Relaxed structures from a DFT study of the reaction N-SiH2I* + NH3 → N-SiH2(NH2)* + HI (co-reactant's ligand exchange; following N-H* + SiH2I2 → N-SiH2I* + HI; the grafted Si is bonded to one NH of the surface) on β-Si3N4(0001) with 6.0 NH2 and 6.0 NH per nm²

They can include metastable forms and reference structures, such as a clean host or a free molecule. Learned potentials proposed many of the starting structures, and made any amorphous part.

A slab (H48N70Si46), relaxed in r2SCAN+rVV10 with the first 60 atoms held:
164
Lattice="13.1581 0 0 -6.5791 11.3953 0 0 0 25" pbc="T T F"
H 10.907 0.976 6
H 6.859 1.361 6
H 1.971 1.461 6
H 4.328 4.775 6
H 0.28 5.159 6
H 8.55 5.26 6
H -2.251 8.573 6
H 6.859 8.958 6
H 1.971 9.058 6
H 4.546 1.866 6.36
H -0.657 2.727 6.36
H 9.268 3.005 6.359
H -2.033 5.664 6.36
H 5.922 6.525 6.36
H 2.69 6.803 6.359
H 4.546 9.463 6.36
H -0.657 10.323 6.36
H -3.89 10.602 6.359
N 8.772 0 7.197
Si 10.487 0.212 7.197
Si 7.731 1.378 7.197
Si 1.52 2.207 7.197
N -0.203 2.392 7.197
N 4.609 2.426 7.197
N 8.752 2.779 7.197
N 2.193 3.798 7.197
Si 3.908 4.011 7.197
Si 1.152 5.177 7.197
Si 8.099 6.006 7.197
N -1.97 6.225 7.197
N 6.376 6.19 7.197
N 2.173 6.577 7.197
N -4.386 7.597 7.197
Si -2.672 7.809 7.197
Si 7.731 8.975 7.197
Si 1.52 9.804 7.197
N -0.203 9.989 7.197
N 4.609 10.023 7.197
N -4.406 10.375 7.197
N 4.386 0 8.649
N 10.985 1.02 8.649
N 1.97 1.372 8.649
N 6.782 1.406 8.649
Si 5.059 1.591 8.649
Si -1.152 2.42 8.649
Si 9.251 3.586 8.649
N -2.193 3.798 8.649
N 4.406 4.818 8.649
N 0.203 5.205 8.649
N 8.549 5.171 8.649
Si -1.52 5.39 8.649
Si 5.427 6.218 8.649
Si 2.672 7.384 8.649
N 4.386 7.597 8.649
N -2.173 8.617 8.649
N 1.97 8.969 8.649
N 6.782 9.003 8.649
Si 5.059 9.188 8.649
Si -1.152 10.017 8.649
Si -3.908 11.183 8.649
Si 10.492 0.201 10.102
Si 7.738 1.389 10.103
Si 1.506 2.208 10.102
N -0.219 2.393 10.095
N 4.617 2.413 10.095
N 8.76 2.792 10.095
N 2.193 3.799 10.131
Si 3.914 3.998 10.102
Si 1.159 5.189 10.102
Si 8.085 6.006 10.103
N -1.962 6.212 10.095
N 6.36 6.191 10.095
N 2.182 6.591 10.094
N -4.386 7.597 10.131
Si -2.665 7.798 10.103
Si 7.739 8.987 10.101
Si 1.505 9.802 10.105
N -0.22 9.988 10.094
N 4.616 10.01 10.094
N -4.4 10.389 10.095
N 2.193 11.393 10.13
N 4.383 0.002 11.645
N 10.992 1.002 11.555
N 1.951 1.377 11.557
N 6.796 1.42 11.556
Si 5.077 1.587 11.556
Si -1.162 2.409 11.557
Si 9.245 3.601 11.558
N -2.193 3.798 11.649
N 4.413 4.799 11.556
N 0.216 5.221 11.557
N 8.531 5.176 11.558
Si -1.505 5.385 11.557
Si 5.416 6.205 11.556
Si 2.667 7.401 11.554
N -2.171 8.601 11.557
N 1.944 8.97 11.565
N 6.795 9.015 11.556
Si 5.076 9.184 11.551
Si -1.167 10.008 11.554
Si -3.913 11.2 11.555
N 4.387 7.597 11.651
N -0.155 2.422 12.938
N 4.571 2.451 12.94
N 8.75 2.725 12.939
N 6.425 6.222 12.936
N -2.02 6.252 12.937
N 2.194 6.507 12.937
N -0.165 10.028 12.933
N 4.564 10.053 12.933
N -4.404 10.322 12.938
Si 10.474 0.233 13.02
Si 7.721 1.362 13.023
Si 1.539 2.207 13.022
Si 3.902 4.019 13.021
Si 1.145 5.154 13.019
Si 8.119 6.007 13.022
Si -2.68 7.826 13.022
Si 7.725 8.96 13.016
Si 1.525 9.816 13.029
N 8.773 0 13.173
N 2.197 3.795 13.183
N -4.387 7.599 13.19
H 4.169 1.819 13.63
H 9.503 2.684 13.626
H -0.499 3.09 13.626
H -2.429 5.619 13.624
H 2.979 6.41 13.585
H 6.072 6.878 13.629
H 4.174 9.41 13.616
H -3.646 10.276 13.618
H -0.513 10.691 13.624
H 1.822 7.921 14.251
N 10.915 1.128 14.427
N 6.736 1.28 14.437
N 2.1 1.377 14.429
N 4.338 4.933 14.418
N 0.146 5.099 14.427
N 8.675 5.176 14.43
N -2.236 8.725 14.43
N 1.974 8.917 14.428
N 6.721 8.927 14.44
H 1.793 0.426 14.569
H 11.892 1.339 14.567
H 6.084 2.029 14.614
H 8.367 4.225 14.569
H 5.314 5.133 14.578
H -0.516 5.851 14.552
H -1.254 8.921 14.567
H 6.134 9.746 14.551
H 10.473 0.804 15.277
H 7.228 1.001 15.274
H 2.05 1.915 15.283
H 3.858 4.693 15.273
H 0.648 4.909 15.283
H 8.63 5.711 15.285
H -2.665 8.398 15.285
H 7.268 8.777 15.279
H 4.671 8.381 15.759
Si 2.446 9.275 16.024
H 2.539 10.763 16.122
N 3.88 8.409 16.388
H 1.476 8.848 17.072
H 4.156 8.231 17.34

A slab (H48N70Si46), relaxed in r2SCAN+rVV10 with the first 60 atoms held:
164
Lattice="13.1581 0 0 -6.5791 11.3953 0 0 0 25" pbc="T T F"
H 10.907 0.976 6
H 6.859 1.361 6
H 1.971 1.461 6
H 4.328 4.775 6
H 0.28 5.159 6
H 8.55 5.26 6
H -2.251 8.573 6
H 6.859 8.958 6
H 1.971 9.058 6
H 4.546 1.866 6.36
H -0.657 2.727 6.36
H 9.268 3.005 6.359
H -2.033 5.664 6.36
H 5.922 6.525 6.36
H 2.69 6.803 6.359
H 4.546 9.463 6.36
H -0.657 10.323 6.36
H -3.89 10.602 6.359
N 8.772 0 7.197
Si 10.487 0.212 7.197
Si 7.731 1.378 7.197
Si 1.52 2.207 7.197
N -0.203 2.392 7.197
N 4.609 2.426 7.197
N 8.752 2.779 7.197
N 2.193 3.798 7.197
Si 3.908 4.011 7.197
Si 1.152 5.177 7.197
Si 8.099 6.006 7.197
N -1.97 6.225 7.197
N 6.376 6.19 7.197
N 2.173 6.577 7.197
N -4.386 7.597 7.197
Si -2.672 7.809 7.197
Si 7.731 8.975 7.197
Si 1.52 9.804 7.197
N -0.203 9.989 7.197
N 4.609 10.023 7.197
N -4.406 10.375 7.197
N 4.386 0 8.649
N 10.985 1.02 8.649
N 1.97 1.372 8.649
N 6.782 1.406 8.649
Si 5.059 1.591 8.649
Si -1.152 2.42 8.649
Si 9.251 3.586 8.649
N -2.193 3.798 8.649
N 4.406 4.818 8.649
N 0.203 5.205 8.649
N 8.549 5.171 8.649
Si -1.52 5.39 8.649
Si 5.427 6.218 8.649
Si 2.672 7.384 8.649
N 4.386 7.597 8.649
N -2.173 8.617 8.649
N 1.97 8.969 8.649
N 6.782 9.003 8.649
Si 5.059 9.188 8.649
Si -1.152 10.017 8.649
Si -3.908 11.183 8.649
Si 10.492 0.201 10.102
Si 7.738 1.39 10.103
Si 1.505 2.208 10.102
N -0.219 2.392 10.095
N 4.618 2.414 10.095
N 8.76 2.792 10.094
N 2.193 3.799 10.132
Si 3.914 3.998 10.102
Si 1.159 5.189 10.102
Si 8.086 6.006 10.102
N -1.962 6.212 10.095
N 6.36 6.191 10.095
N 2.182 6.59 10.095
N -4.386 7.597 10.132
Si -2.665 7.797 10.102
Si 7.738 8.987 10.102
Si 1.505 9.803 10.104
N -0.22 9.987 10.094
N 4.616 10.01 10.095
N -4.399 10.389 10.095
N 2.192 11.393 10.132
N 4.384 0.003 11.646
N 10.988 1.003 11.555
N 1.951 1.377 11.556
N 6.798 1.419 11.556
Si 5.08 1.588 11.557
Si -1.164 2.408 11.557
Si 9.244 3.6 11.558
N 10.964 3.798 11.65
N 4.41 4.802 11.556
N 0.215 5.223 11.557
N 8.531 5.175 11.557
Si -1.506 5.385 11.557
Si 5.417 6.206 11.556
Si 2.67 7.4 11.555
N -2.169 8.601 11.556
N 1.945 8.969 11.563
N 6.796 9.016 11.557
Si 5.076 9.186 11.555
Si -1.167 10.008 11.553
Si -3.912 11.2 11.556
N 4.387 7.599 11.652
N -0.155 2.423 12.936
N 4.569 2.455 12.937
N 8.745 2.727 12.939
N 6.422 6.219 12.938
N -2.021 6.25 12.937
N 2.192 6.511 12.941
N -0.164 10.028 12.933
N 4.564 10.057 12.935
N -4.405 10.323 12.938
Si 10.473 0.236 13.022
Si 7.716 1.365 13.031
Si 1.539 2.208 13.02
Si 3.901 4.021 13.018
Si 1.144 5.155 13.019
Si 8.117 6.006 13.021
Si -2.683 7.825 13.018
Si 7.723 8.961 13.021
Si 1.527 9.816 13.021
N 8.771 -0.001 13.185
N 2.196 3.797 13.183
N -4.387 7.598 13.187
H 4.18 1.822 13.634
H 9.496 2.687 13.628
H -0.499 3.093 13.623
H -2.438 5.617 13.619
H 2.981 6.405 13.583
H 6.079 6.893 13.621
H 4.215 9.42 13.645
H -3.651 10.284 13.624
H -0.504 10.712 13.609
H 1.839 7.924 14.291
N 10.911 1.147 14.42
N 6.733 1.277 14.435
N 2.096 1.377 14.43
N 4.334 4.935 14.421
N 0.144 5.098 14.426
N 8.676 5.176 14.429
N -2.229 8.723 14.427
N 1.968 8.926 14.436
N 6.722 8.898 14.431
H -0.524 5.846 14.548
H -1.242 8.913 14.535
H 1.777 0.428 14.564
H 11.89 1.347 14.56
H 8.364 4.225 14.568
H 5.313 5.134 14.564
H 6.091 9.67 14.592
H 6.089 2.018 14.656
H 7.147 0.833 15.246
H 10.471 0.827 15.272
H 2.024 1.914 15.283
H 3.888 4.63 15.276
H 0.646 4.91 15.283
H 8.619 5.713 15.283
H -2.635 8.372 15.284
H 7.218 8.654 15.277
Si 2.324 9.403 16.027
H 3.607 10.147 16.179
N 1.149 10.513 16.647
H 0.183 10.217 16.679
H 2.449 8.138 16.809
H 1.376 11.012 17.496

A slab (H48N70Si46), relaxed in r2SCAN+rVV10 with the first 60 atoms held:
164
Lattice="13.1581 0 0 -6.5791 11.3953 0 0 0 25" pbc="T T F"
H 10.907 0.976 6
H 6.859 1.361 6
H 1.971 1.461 6
H 4.328 4.775 6
H 0.28 5.159 6
H 8.55 5.26 6
H -2.251 8.573 6
H 6.859 8.958 6
H 1.971 9.058 6
H 4.546 1.866 6.36
H -0.657 2.727 6.36
H 9.268 3.005 6.359
H -2.033 5.664 6.36
H 5.922 6.525 6.36
H 2.69 6.803 6.359
H 4.546 9.463 6.36
H -0.657 10.323 6.36
H -3.89 10.602 6.359
N 8.772 0 7.197
Si 10.487 0.212 7.197
Si 7.731 1.378 7.197
Si 1.52 2.207 7.197
N -0.203 2.392 7.197
N 4.609 2.426 7.197
N 8.752 2.779 7.197
N 2.193 3.798 7.197
Si 3.908 4.011 7.197
Si 1.152 5.177 7.197
Si 8.099 6.006 7.197
N -1.97 6.225 7.197
N 6.376 6.19 7.197
N 2.173 6.577 7.197
N -4.386 7.597 7.197
Si -2.672 7.809 7.197
Si 7.731 8.975 7.197
Si 1.52 9.804 7.197
N -0.203 9.989 7.197
N 4.609 10.023 7.197
N -4.406 10.375 7.197
N 4.386 0 8.649
N 10.985 1.02 8.649
N 1.97 1.372 8.649
N 6.782 1.406 8.649
Si 5.059 1.591 8.649
Si -1.152 2.42 8.649
Si 9.251 3.586 8.649
N -2.193 3.798 8.649
N 4.406 4.818 8.649
N 0.203 5.205 8.649
N 8.549 5.171 8.649
Si -1.52 5.39 8.649
Si 5.427 6.218 8.649
Si 2.672 7.384 8.649
N 4.386 7.597 8.649
N -2.173 8.617 8.649
N 1.97 8.969 8.649
N 6.782 9.003 8.649
Si 5.059 9.188 8.649
Si -1.152 10.017 8.649
Si -3.908 11.183 8.649
Si 10.492 0.201 10.102
Si 7.738 1.39 10.103
Si 1.505 2.208 10.102
N -0.219 2.392 10.095
N 4.618 2.414 10.095
N 8.76 2.792 10.094
N 2.192 3.799 10.132
Si 3.914 3.998 10.102
Si 1.158 5.189 10.102
Si 8.086 6.006 10.102
N -1.962 6.212 10.095
N 6.36 6.191 10.095
N 2.182 6.59 10.095
N -4.386 7.597 10.131
Si -2.665 7.797 10.102
Si 7.738 8.987 10.102
Si 1.505 9.803 10.104
N -0.219 9.987 10.094
N 4.616 10.01 10.095
N -4.399 10.389 10.095
N 2.193 11.393 10.131
N 4.384 0.003 11.646
N 10.988 1.003 11.555
N 1.952 1.377 11.556
N 6.798 1.418 11.556
Si 5.08 1.588 11.557
Si -1.164 2.408 11.557
Si 9.244 3.6 11.558
N 10.963 3.798 11.65
N 4.41 4.802 11.556
N 0.215 5.222 11.557
N 8.531 5.175 11.557
Si -1.507 5.384 11.557
Si 5.417 6.206 11.556
Si 2.669 7.4 11.555
N -2.169 8.601 11.556
N 1.945 8.969 11.563
N 6.796 9.016 11.557
Si 5.077 9.186 11.555
Si -1.167 10.008 11.553
Si -3.912 11.2 11.556
N 4.387 7.599 11.652
N -0.155 2.422 12.936
N 4.57 2.456 12.937
N 8.745 2.727 12.939
N 6.422 6.22 12.938
N -2.021 6.25 12.937
N 2.192 6.511 12.941
N -0.164 10.028 12.934
N 4.563 10.057 12.936
N -4.405 10.323 12.938
Si 10.473 0.235 13.022
Si 7.716 1.365 13.031
Si 1.539 2.208 13.02
Si 3.9 4.021 13.018
Si 1.144 5.155 13.018
Si 8.117 6.007 13.021
Si -2.683 7.824 13.018
Si 7.723 8.962 13.021
Si 1.527 9.816 13.021
N 8.771 -0.001 13.184
N 2.195 3.797 13.183
N -4.387 7.598 13.187
H 4.182 1.823 13.635
H 9.496 2.687 13.628
H -0.5 3.09 13.624
H -2.438 5.617 13.619
H 2.981 6.404 13.583
H 6.081 6.895 13.62
H 4.211 9.419 13.643
H -3.652 10.285 13.625
H -0.504 10.713 13.609
H 1.838 7.924 14.29
N 10.908 1.147 14.421
N 6.734 1.276 14.434
N 2.096 1.378 14.431
N 4.334 4.936 14.421
N 0.144 5.098 14.426
N 8.676 5.176 14.429
N -2.228 8.723 14.427
N 1.968 8.925 14.436
N 6.722 8.897 14.431
H -0.525 5.846 14.546
H -1.241 8.917 14.531
H 1.775 0.43 14.568
H 11.888 1.342 14.566
H 8.364 4.225 14.567
H 5.313 5.137 14.562
H 6.088 9.667 14.59
H 6.091 2.019 14.658
H 7.149 0.831 15.245
H 10.463 0.828 15.27
H 2.027 1.917 15.283
H 3.89 4.631 15.276
H 0.646 4.913 15.284
H 8.617 5.713 15.283
H -2.63 8.369 15.284
H 7.219 8.655 15.278
Si 2.327 9.402 16.026
H 3.615 10.14 16.178
N 1.158 10.52 16.645
H 0.191 10.229 16.684
H 2.444 8.138 16.811
H 1.393 11.024 17.489
